Relaxed surfaces of Zr2Ir6B (Fm-3m)

Miller indices refer to the conventional cell with roughly a = 8.1 Å. A slab's termination, or an adsorbate's site, needn't be the most stable one. Unless it was free, the lattice is the bulk crystal's, which may come from another functional.

A (111) slab (2 B, 12 Ir and 4 Zr atoms), relaxed in r2SCAN:
18
Lattice="5.7078 0 0 -2.8539 4.9431 0 0 0 22.0649" pbc="T T F"
Zr 0 0 7.546
Ir 2.854 0.118 7.604
Ir 1.529 2.412 7.604
Ir 4.178 2.412 7.604
B 0 3.295 8.658
Zr 2.854 1.648 9.835
Ir 0 1.586 9.911
Ir -1.48 4.15 9.911
Ir 1.48 4.15 9.911
Ir 1.374 0.793 12.154
Ir 4.334 0.793 12.154
Zr 0 3.295 12.229
Ir 2.854 3.357 12.154
B 2.854 1.648 13.407
Zr 0 0 14.519
Ir -1.325 2.531 14.46
Ir 1.325 2.531 14.46
Ir 0 4.825 14.46

A (111) slab with H added as an adsorbate (6 B, 1 H, 36 Ir and 12 Zr atoms), relaxed in r2SCAN with the first 27 atoms held:
55
Lattice="0 9.8862 0 -8.5617 4.9431 0 0 0 22.0649" pbc="T T F"
Zr 0 0 6.296
Zr -2.854 4.943 6.296
Zr -5.708 9.886 6.296
Ir -4.178 2.412 6.354
Ir -1.529 2.412 6.354
Ir -5.708 5.061 6.354
Ir 0 5.061 6.354
Ir -7.032 7.356 6.354
Ir -4.383 7.356 6.354
Ir -1.325 7.356 6.354
Ir -2.854 10.004 6.354
Ir -7.237 12.299 6.354
B -5.708 3.295 7.408
B 0 3.295 7.408
B -2.854 8.238 7.408
Zr -2.854 1.648 8.585
Zr -5.708 6.591 8.585
Zr 0 6.591 8.585
Ir 0 1.586 8.661
Ir -7.188 4.15 8.661
Ir -4.228 4.15 8.661
Ir -1.48 4.15 8.661
Ir -2.854 6.53 8.661
Ir -7.082 9.093 8.661
Ir -4.334 9.093 8.661
Ir -1.374 9.093 8.661
Ir -5.708 11.473 8.661
Ir -2.855 3.355 10.901
Ir -7.191 5.745 10.912
Ir -4.228 5.736 10.903
Ir -1.475 5.729 10.912
Ir -5.71 8.298 10.904
Ir -0.001 8.299 10.903
Ir -7.084 10.679 10.904
Ir -4.337 10.678 10.9
Ir -1.376 10.679 10.901
Zr -5.711 3.298 10.984
Zr -0.002 3.294 10.989
Zr -2.854 8.234 10.984
B -5.698 6.588 12.158
B -8.56 11.544 12.158
B -2.865 11.528 12.151
Ir -4.382 2.534 13.213
Ir -1.347 2.517 13.203
Ir -5.708 4.825 13.218
Ir -0.026 4.84 13.232
Ir -7.237 7.444 13.232
Ir -4.179 7.476 13.216
Ir -1.529 7.473 13.218
Ir -2.85 9.768 13.213
Ir -7.03 12.415 13.216
Zr -2.869 4.948 13.266
Zr -5.671 9.908 13.252
Zr -0.003 9.871 13.266
H -7.525 8.837 14.357

A (111) slab with H added as an adsorbate (6 B, 1 H, 36 Ir and 12 Zr atoms), relaxed in r2SCAN with the first 27 atoms held:
55
Lattice="0 9.8862 0 -8.5617 4.9431 0 0 0 22.0649" pbc="T T F"
Zr 0 0 6.296
Zr -2.854 4.943 6.296
Zr -5.708 9.886 6.296
Ir -4.178 2.412 6.354
Ir -1.529 2.412 6.354
Ir -5.708 5.061 6.354
Ir 0 5.061 6.354
Ir -7.032 7.356 6.354
Ir -4.383 7.356 6.354
Ir -1.325 7.356 6.354
Ir -2.854 10.004 6.354
Ir -7.237 12.299 6.354
B -5.708 3.295 7.408
B 0 3.295 7.408
B -2.854 8.238 7.408
Zr -2.854 1.648 8.585
Zr -5.708 6.591 8.585
Zr 0 6.591 8.585
Ir 0 1.586 8.661
Ir -7.188 4.15 8.661
Ir -4.228 4.15 8.661
Ir -1.48 4.15 8.661
Ir -2.854 6.53 8.661
Ir -7.082 9.093 8.661
Ir -4.334 9.093 8.661
Ir -1.374 9.093 8.661
Ir -5.708 11.473 8.661
Ir -1.372 0.792 10.902
Ir -2.857 3.354 10.907
Ir -7.184 5.734 10.907
Ir -4.231 5.734 10.907
Ir -1.482 5.735 10.902
Ir -5.708 8.302 10.902
Ir -7.082 10.684 10.907
Ir -4.334 10.684 10.907
Ir -8.558 13.241 10.907
Zr -5.708 3.295 10.976
Zr 0 3.295 10.985
Zr -2.854 8.238 10.985
B -2.838 1.638 12.157
B -5.708 6.61 12.157
B -0.016 6.581 12.157
Ir -4.373 2.525 13.213
Ir -1.328 2.538 13.219
Ir -5.708 4.837 13.213
Ir -7.242 7.467 13.219
Ir -4.174 7.467 13.219
Ir -1.526 7.481 13.219
Ir -8.554 9.767 13.219
Ir -2.862 9.767 13.219
Ir -7.042 12.411 13.213
Zr -0.028 0.016 13.257
Zr -2.826 4.959 13.257
Zr -5.708 9.854 13.257
H -5.708 3.295 14.365

A (111) slab with CO added as an adsorbate (6 B, 1 C, 36 Ir, 1 O and 12 Zr atoms), relaxed in r2SCAN with the first 27 atoms held:
56
Lattice="0 9.8862 0 -8.5617 4.9431 0 0 0 22.0649" pbc="T T F"
Zr 0 0 6.296
Zr -2.854 4.943 6.296
Zr -5.708 9.886 6.296
Ir -4.178 2.412 6.354
Ir -1.529 2.412 6.354
Ir -5.708 5.061 6.354
Ir 0 5.061 6.354
Ir -7.032 7.356 6.354
Ir -4.383 7.356 6.354
Ir -1.325 7.356 6.354
Ir -2.854 10.004 6.354
Ir -7.237 12.299 6.354
B -5.708 3.295 7.408
B 0 3.295 7.408
B -2.854 8.238 7.408
Zr -2.854 1.648 8.585
Zr -5.708 6.591 8.585
Zr 0 6.591 8.585
Ir 0 1.586 8.661
Ir -7.188 4.15 8.661
Ir -4.228 4.15 8.661
Ir -1.48 4.15 8.661
Ir -2.854 6.53 8.661
Ir -7.082 9.093 8.661
Ir -4.334 9.093 8.661
Ir -1.374 9.093 8.661
Ir -5.708 11.473 8.661
Ir -1.374 0.794 10.902
Ir -2.853 3.353 10.901
Ir -4.232 5.739 10.904
Ir -1.477 5.737 10.901
Ir -7.193 5.766 10.929
Ir -5.735 8.29 10.929
Ir -7.082 10.679 10.902
Ir -4.343 10.671 10.911
Ir -8.559 13.256 10.911
Zr -5.712 3.298 10.981
Zr -0.019 3.306 10.968
Zr -2.859 8.241 10.981
B -5.689 6.58 12.166
B -8.554 11.543 12.152
B -2.858 11.523 12.153
Ir -1.347 2.55 13.196
Ir -5.695 4.816 13.224
Ir -0.029 4.835 13.196
Ir -4.164 7.467 13.224
Ir -1.522 7.471 13.211
Ir -2.846 9.763 13.214
Ir -7.025 12.412 13.214
Ir -4.377 12.411 13.211
Zr -2.859 4.946 13.266
Zr -5.685 9.906 13.264
Zr -0.006 9.856 13.265
Ir -7.153 7.425 13.43
C -7.228 7.474 15.272
O -7.246 7.482 16.423

A (111) slab with CO added as an adsorbate (6 B, 1 C, 36 Ir, 1 O and 12 Zr atoms), relaxed in r2SCAN with the first 27 atoms held:
56
Lattice="0 9.8862 0 -8.5617 4.9431 0 0 0 22.0649" pbc="T T F"
Zr 0 0 6.296
Zr -2.854 4.943 6.296
Zr -5.708 9.886 6.296
Ir -4.178 2.412 6.354
Ir -1.529 2.412 6.354
Ir -5.708 5.061 6.354
Ir 0 5.061 6.354
Ir -7.032 7.356 6.354
Ir -4.383 7.356 6.354
Ir -1.325 7.356 6.354
Ir -2.854 10.004 6.354
Ir -7.237 12.299 6.354
B -5.708 3.295 7.408
B 0 3.295 7.408
B -2.854 8.238 7.408
Zr -2.854 1.648 8.585
Zr -5.708 6.591 8.585
Zr 0 6.591 8.585
Ir 0 1.586 8.661
Ir -7.188 4.15 8.661
Ir -4.228 4.15 8.661
Ir -1.48 4.15 8.661
Ir -2.854 6.53 8.661
Ir -7.082 9.093 8.661
Ir -4.334 9.093 8.661
Ir -1.374 9.093 8.661
Ir -5.708 11.473 8.661
Ir -1.374 0.793 10.886
Ir -2.861 3.361 10.901
Ir -7.194 5.727 10.922
Ir -4.239 5.742 10.905
Ir -1.483 5.741 10.907
Ir -5.713 8.3 10.907
Ir -7.092 10.687 10.905
Ir -4.341 10.684 10.901
Ir -8.556 13.253 10.922
Zr -5.699 3.291 10.984
Zr -0.001 3.298 10.98
Zr -2.857 8.238 10.979
B -2.83 1.634 12.133
B -5.721 6.598 12.158
B -0.013 6.599 12.158
Ir -4.338 2.505 13.202
Ir -1.345 2.558 13.221
Ir -0.005 4.839 13.216
Ir -7.255 7.486 13.209
Ir -4.193 7.471 13.216
Ir -1.548 7.484 13.209
Ir -2.888 9.772 13.221
Ir -5.692 4.844 13.264
Zr -2.841 4.964 13.266
Zr -5.719 9.864 13.266
Ir -7.041 12.394 13.264
Zr -0.127 0.074 13.383
C -6.848 3.955 14.612
O -7.661 4.424 15.408

A (111) slab with CO added as an adsorbate (6 B, 1 C, 36 Ir, 1 O and 12 Zr atoms), relaxed in r2SCAN with the first 27 atoms held:
56
Lattice="0 9.8862 0 -8.5617 4.9431 0 0 0 22.0649" pbc="T T F"
Zr 0 0 6.296
Zr -2.854 4.943 6.296
Zr -5.708 9.886 6.296
Ir -4.178 2.412 6.354
Ir -1.529 2.412 6.354
Ir -5.708 5.061 6.354
Ir 0 5.061 6.354
Ir -7.032 7.356 6.354
Ir -4.383 7.356 6.354
Ir -1.325 7.356 6.354
Ir -2.854 10.004 6.354
Ir -7.237 12.299 6.354
B -5.708 3.295 7.408
B 0 3.295 7.408
B -2.854 8.238 7.408
Zr -2.854 1.648 8.585
Zr -5.708 6.591 8.585
Zr 0 6.591 8.585
Ir 0 1.586 8.661
Ir -7.188 4.15 8.661
Ir -4.228 4.15 8.661
Ir -1.48 4.15 8.661
Ir -2.854 6.53 8.661
Ir -7.082 9.093 8.661
Ir -4.334 9.093 8.661
Ir -1.374 9.093 8.661
Ir -5.708 11.473 8.661
Ir -1.364 0.787 10.901
Ir -2.86 3.36 10.903
Ir -7.182 5.733 10.913
Ir -4.241 5.738 10.911
Ir -1.484 5.737 10.907
Ir -5.711 8.303 10.907
Ir -7.09 10.689 10.911
Ir -4.34 10.683 10.903
Ir -8.556 13.24 10.913
Zr -5.706 3.294 10.994
Zr -8.561 8.241 10.983
Zr -2.856 8.236 10.983
B -2.839 1.639 12.138
B -5.714 6.608 12.162
B -0.018 6.588 12.162
Ir -4.346 2.509 13.203
Ir -1.335 2.54 13.215
Ir -0.005 4.828 13.22
Ir -7.248 7.478 13.217
Ir -4.183 7.477 13.22
Ir -1.538 7.481 13.217
Ir -2.867 9.773 13.215
Zr -0.063 0.036 13.265
Ir -5.701 4.838 13.268
Zr -2.842 4.958 13.265
Zr -5.715 9.868 13.265
Ir -7.04 12.404 13.268
C -6.596 3.808 14.78
O -6.863 3.961 15.922

A (111) slab with N added as an adsorbate (6 B, 36 Ir, 1 N and 12 Zr atoms), relaxed in r2SCAN with the first 27 atoms held:
55
Lattice="0 9.8862 0 -8.5617 4.9431 0 0 0 22.0649" pbc="T T F"
Zr 0 0 6.296
Zr -2.854 4.943 6.296
Zr -5.708 9.886 6.296
Ir -4.178 2.412 6.354
Ir -1.529 2.412 6.354
Ir -5.708 5.061 6.354
Ir 0 5.061 6.354
Ir -7.032 7.356 6.354
Ir -4.383 7.356 6.354
Ir -1.325 7.356 6.354
Ir -2.854 10.004 6.354
Ir -7.237 12.299 6.354
B -5.708 3.295 7.408
B 0 3.295 7.408
B -2.854 8.238 7.408
Zr -2.854 1.648 8.585
Zr -5.708 6.591 8.585
Zr 0 6.591 8.585
Ir 0 1.586 8.661
Ir -7.188 4.15 8.661
Ir -4.228 4.15 8.661
Ir -1.48 4.15 8.661
Ir -2.854 6.53 8.661
Ir -7.082 9.093 8.661
Ir -4.334 9.093 8.661
Ir -1.374 9.093 8.661
Ir -5.708 11.473 8.661
Ir -2.838 3.347 10.918
Ir -7.197 5.729 10.908
Ir -4.227 5.727 10.913
Ir -1.478 5.735 10.896
Ir -5.723 8.29 10.918
Ir 0 8.299 10.88
Ir -7.084 10.678 10.896
Ir -4.334 10.67 10.913
Ir -1.365 10.673 10.908
Zr 0 3.317 10.976
Zr -2.861 8.231 10.975
Zr -5.701 13.174 10.975
B 0 6.632 12.132
B -5.718 6.567 12.157
B -2.844 11.51 12.157
Ir -5.683 4.79 13.206
Ir 0 4.896 13.203
Ir -1.55 7.433 13.229
Ir -4.198 7.459 13.211
Ir -2.878 9.733 13.206
Ir -7.012 12.376 13.229
Ir -4.364 12.402 13.212
Ir -1.367 2.522 13.273
Zr -2.861 4.943 13.275
Ir -7.195 7.466 13.273
Zr -5.701 9.886 13.275
Zr 0 9.763 13.391
N 0 1.737 14.396

A (111) slab with N added as an adsorbate (6 B, 36 Ir, 1 N and 12 Zr atoms), relaxed in r2SCAN with the first 27 atoms held:
55
Lattice="0 9.8862 0 -8.5617 4.9431 0 0 0 22.0649" pbc="T T F"
Zr 0 0 6.296
Zr -2.854 4.943 6.296
Zr -5.708 9.886 6.296
Ir -4.178 2.412 6.354
Ir -1.529 2.412 6.354
Ir -5.708 5.061 6.354
Ir 0 5.061 6.354
Ir -7.032 7.356 6.354
Ir -4.383 7.356 6.354
Ir -1.325 7.356 6.354
Ir -2.854 10.004 6.354
Ir -7.237 12.299 6.354
B -5.708 3.295 7.408
B 0 3.295 7.408
B -2.854 8.238 7.408
Zr -2.854 1.648 8.585
Zr -5.708 6.591 8.585
Zr 0 6.591 8.585
Ir 0 1.586 8.661
Ir -7.188 4.15 8.661
Ir -4.228 4.15 8.661
Ir -1.48 4.15 8.661
Ir -2.854 6.53 8.661
Ir -7.082 9.093 8.661
Ir -4.334 9.093 8.661
Ir -1.374 9.093 8.661
Ir -5.708 11.473 8.661
Ir -1.362 0.786 10.888
Ir -2.838 3.372 10.911
Ir -7.179 5.737 10.899
Ir -4.227 5.744 10.905
Ir -1.483 5.743 10.903
Ir -5.715 8.299 10.903
Ir -7.088 10.675 10.905
Ir -4.339 10.658 10.911
Ir -8.558 13.235 10.899
Zr -5.71 3.297 10.982
Zr -8.558 8.229 10.984
Zr -2.844 8.24 10.984
B -2.874 1.659 12.072
B -5.703 6.59 12.166
B -8.559 11.53 12.166
Ir -4.384 2.531 13.2
Ir -5.684 4.824 13.222
Ir -0.044 4.798 13.197
Ir -1.554 7.44 13.201
Ir -7.22 7.512 13.201
Ir -4.177 7.525 13.197
Ir -7.02 12.396 13.222
Ir -1.405 2.458 13.33
Zr -2.872 4.95 13.285
Zr -5.723 9.899 13.285
Ir -2.831 9.874 13.33
Zr -8.461 4.885 13.369
N -1.422 0.821 14.457

A (111) slab with O added as an adsorbate (6 B, 36 Ir, 1 O and 12 Zr atoms), relaxed in r2SCAN with the first 27 atoms held:
55
Lattice="0 9.8862 0 -8.5617 4.9431 0 0 0 22.0649" pbc="T T F"
Zr 0 0 6.296
Zr -2.854 4.943 6.296
Zr -5.708 9.886 6.296
Ir -4.178 2.412 6.354
Ir -1.529 2.412 6.354
Ir -5.708 5.061 6.354
Ir 0 5.061 6.354
Ir -7.032 7.356 6.354
Ir -4.383 7.356 6.354
Ir -1.325 7.356 6.354
Ir -2.854 10.004 6.354
Ir -7.237 12.299 6.354
B -5.708 3.295 7.408
B 0 3.295 7.408
B -2.854 8.238 7.408
Zr -2.854 1.648 8.585
Zr -5.708 6.591 8.585
Zr 0 6.591 8.585
Ir 0 1.586 8.661
Ir -7.188 4.15 8.661
Ir -4.228 4.15 8.661
Ir -1.48 4.15 8.661
Ir -2.854 6.53 8.661
Ir -7.082 9.093 8.661
Ir -4.334 9.093 8.661
Ir -1.374 9.093 8.661
Ir -5.708 11.473 8.661
Ir -2.829 3.353 10.924
Ir -7.193 5.722 10.899
Ir -4.226 5.729 10.907
Ir -1.474 5.742 10.898
Ir -5.732 8.296 10.925
Ir 0 8.294 10.878
Ir -7.087 10.686 10.898
Ir -4.336 10.672 10.907
Ir -1.368 10.665 10.898
Zr -5.702 3.291 10.977
Zr 0 3.309 10.979
Zr -2.859 8.234 10.977
B -5.719 6.579 12.144
B 0 6.631 12.147
B -2.842 11.522 12.144
Ir -1.356 2.53 13.237
Ir -5.687 4.81 13.2
Ir 0 4.879 13.201
Ir -7.205 7.473 13.237
Ir -4.183 7.456 13.207
Ir -1.539 7.46 13.222
Ir -2.874 9.753 13.2
Ir -7.022 12.403 13.222
Ir -4.378 12.399 13.207
Zr -2.843 4.932 13.272
Zr -5.718 9.875 13.272
Zr 0 9.869 13.385
O 0.001 1.68 14.554

A (111) slab with O added as an adsorbate (6 B, 36 Ir, 1 O and 12 Zr atoms), relaxed in r2SCAN with the first 27 atoms held:
55
Lattice="0 9.8862 0 -8.5617 4.9431 0 0 0 22.0649" pbc="T T F"
Zr 0 0 6.296
Zr -2.854 4.943 6.296
Zr -5.708 9.886 6.296
Ir -4.178 2.412 6.354
Ir -1.529 2.412 6.354
Ir -5.708 5.061 6.354
Ir 0 5.061 6.354
Ir -7.032 7.356 6.354
Ir -4.383 7.356 6.354
Ir -1.325 7.356 6.354
Ir -2.854 10.004 6.354
Ir -7.237 12.299 6.354
B -5.708 3.295 7.408
B 0 3.295 7.408
B -2.854 8.238 7.408
Zr -2.854 1.648 8.585
Zr -5.708 6.591 8.585
Zr 0 6.591 8.585
Ir 0 1.586 8.661
Ir -7.188 4.15 8.661
Ir -4.228 4.15 8.661
Ir -1.48 4.15 8.661
Ir -2.854 6.53 8.661
Ir -7.082 9.093 8.661
Ir -4.334 9.093 8.661
Ir -1.374 9.093 8.661
Ir -5.708 11.473 8.661
Ir -1.367 0.789 10.887
Ir -2.823 3.376 10.925
Ir -7.183 5.735 10.894
Ir -4.229 5.742 10.901
Ir -1.482 5.748 10.898
Ir -5.719 8.295 10.898
Ir -4.335 10.643 10.925
Ir -7.087 10.678 10.901
Ir -8.558 13.24 10.894
Zr -5.707 3.295 10.98
Zr -0.001 3.285 10.983
Zr -2.845 8.244 10.983
B -2.869 1.657 12.093
B -5.713 6.584 12.157
B -8.559 11.541 12.157
Ir -4.39 2.535 13.202
Ir -5.709 4.83 13.217
Ir -0.04 4.816 13.187
Ir -1.558 7.436 13.201
Ir -7.219 7.517 13.201
Ir -4.191 7.513 13.187
Ir -7.037 12.416 13.217
Ir -1.398 2.517 13.295
Zr -8.511 4.914 13.345
Zr -2.879 4.945 13.282
Ir -2.879 9.839 13.295
Zr -5.722 9.907 13.282
O -1.37 0.791 14.518

A (111) slab (3 B, 18 Ir and 6 Zr atoms), relaxed in r2SCAN:
27
Lattice="5.7078 0 0 -2.8539 4.9431 0 0 0 26.7253" pbc="T T F"
Zr 0 0 7.536
Ir 2.854 0.122 7.599
Ir 1.532 2.411 7.599
Ir 4.175 2.411 7.599
B 0 3.295 8.648
Zr 2.854 1.648 9.833
Ir 0 1.59 9.911
Ir -1.477 4.148 9.911
Ir 1.477 4.148 9.911
Ir 1.379 0.796 12.165
Ir 4.328 0.796 12.165
Zr 0 3.295 12.201
Ir 2.854 3.35 12.165
B 2.854 1.648 13.363
Zr 0 0 14.525
Ir -1.379 2.499 14.56
Ir 1.379 2.499 14.56
Ir 0 4.888 14.56
Ir 0 1.705 16.814
Ir -1.377 4.09 16.814
Ir 1.377 4.09 16.814
Zr 2.854 1.648 16.892
B 0 0 18.078
Ir 1.532 0.885 19.127
Ir 4.175 0.885 19.127
Ir 2.854 3.174 19.127
Zr 0 3.295 19.189

A (110) slab (4 B, 24 Ir and 8 Zr atoms), relaxed in r2SCAN:
36
Lattice="5.7078 0 0 0 8.072 0 0 0 26.3246" pbc="T T F"
Ir 1.44 0 7.725
Ir 4.268 0 7.725
B 2.854 4.036 8.699
Zr 0 1.96 8.929
Ir 2.854 2.009 8.916
Zr 0 6.112 8.929
Ir 2.854 6.063 8.916
Ir 1.471 0 10.337
Ir 4.237 0 10.337
Ir 1.405 4.036 10.301
Ir 4.303 4.036 10.301
Ir 0 2.099 11.708
Zr 2.854 2.063 11.71
Ir 0 5.973 11.708
Zr 2.854 6.009 11.71
B 0 0 11.79
Ir 1.363 4.036 13.114
Ir 4.345 4.036 13.114
Ir 1.491 0 13.21
Ir 4.217 0 13.21
B 2.854 4.036 14.535
Ir 2.854 1.937 14.617
Zr 0 1.973 14.614
Zr 0 6.099 14.614
Ir 2.854 6.135 14.617
Ir 1.449 0 16.023
Ir 4.259 0 16.023
Ir 1.383 4.036 15.988
Ir 4.325 4.036 15.988
Ir 0 2.027 17.409
Zr 2.854 2.076 17.396
Ir 0 6.045 17.409
Zr 2.854 5.996 17.396
B 0 0 17.626
Ir 1.414 4.036 18.599
Ir 4.293 4.036 18.599

A (331) slab (6 B, 36 Ir and 12 Zr atoms), relaxed in r2SCAN:
54
Lattice="5.7078 0 0 2.8539 12.4398 0 0 0 25.2147" pbc="T T F"
Zr 2.854 2.006 7.643
Ir 5.708 1.985 7.685
Ir 4.267 8.279 7.743
Ir 7.148 8.279 7.743
B 2.854 12.38 7.809
Ir 1.341 4.169 8.452
Ir 4.367 4.169 8.452
Zr 5.708 10.432 8.5
Ir 2.854 10.464 8.479
Zr 5.708 6.556 9.297
Ir 1.459 0.299 9.361
Ir 4.249 0.299 9.361
Ir 2.854 6.633 9.396
B 2.854 4.612 9.787
Ir 2.854 2.534 10.269
Zr 5.708 2.616 10.256
Ir 4.237 8.825 10.31
Ir 7.179 8.825 10.31
Zr 2.854 11.144 11.198
Ir 5.708 11.196 11.189
Ir 1.389 4.941 11.273
Ir 4.319 4.941 11.273
B 5.708 9.178 11.724
Ir 1.492 0.975 12.102
Ir 4.216 0.975 12.102
Ir 5.708 7.132 12.158
Zr 2.854 7.181 12.162
Zr 2.854 3.295 13.053
Ir 5.708 3.343 13.056
Ir 4.216 9.5 13.113
Ir 7.2 9.5 13.113
B 5.708 1.298 13.491
Ir 1.389 5.534 13.942
Ir 4.319 5.534 13.942
Ir 2.854 11.719 14.026
Zr 5.708 11.771 14.017
Ir 1.471 1.65 14.905
Ir 4.237 1.65 14.905
Ir 2.854 7.941 14.946
Zr 5.708 7.859 14.959
B 2.854 5.863 15.428
Ir 2.854 3.843 15.819
Zr 5.708 3.919 15.918
Ir 4.249 10.177 15.853
Ir 7.166 10.177 15.853
Ir 2.854 0.012 16.736
Zr 5.708 0.044 16.715
Ir 4.367 6.307 16.763
Ir 7.049 6.307 16.763
B 5.708 10.535 17.405
Ir 1.44 2.197 17.472
Ir 4.267 2.197 17.472
Ir 5.708 8.49 17.529
Zr 2.854 8.47 17.571

A (311) slab (5 B, 30 Ir and 10 Zr atoms), relaxed in r2SCAN:
45
Lattice="5.7078 0 0 -2.8539 9.4653 0 0 0 25.991" pbc="T T F"
Zr 0 3.494 7.64
Ir -1.336 8.139 7.721
Ir 1.336 8.138 7.72
B 0 0.123 7.83
Ir 2.854 3.306 7.778
Ir 0 5.979 8.605
Zr 2.854 6.008 8.577
Ir 1.437 1.313 8.755
Ir 4.271 1.313 8.755
Ir 1.463 3.844 9.963
Ir 4.245 3.844 9.963
Zr 0 8.613 9.966
Ir 2.854 8.585 9.982
B 0 5.225 10.535
Zr 0 1.702 11.112
Ir 2.854 1.767 11.152
Ir -1.501 6.492 11.202
Ir 1.501 6.492 11.202
Ir 0 4.275 12.426
Zr 2.854 4.306 12.418
Ir -1.485 8.997 12.371
Ir 1.485 8.997 12.371
B 2.854 0.86 12.995
Ir 1.368 2.189 13.62
Ir 4.339 2.19 13.62
Zr 0 6.88 13.573
Ir 2.854 6.911 13.565
Ir -1.353 4.694 14.789
Ir 1.353 4.694 14.789
Ir 0 9.419 14.839
Zr 0 0.019 14.879
B 2.854 5.961 15.456
Ir 0 2.601 16.009
Zr 2.854 2.574 16.025
Ir -1.391 7.342 16.028
Ir 1.391 7.342 16.028
Ir 1.436 0.408 17.236
Ir 4.271 0.408 17.236
Zr 0 5.178 17.414
Ir 2.854 5.207 17.386
B 0 1.598 18.161
Ir 0 7.881 18.213
Ir 1.518 3.048 18.271
Ir 4.19 3.048 18.27
Zr 2.854 7.692 18.351
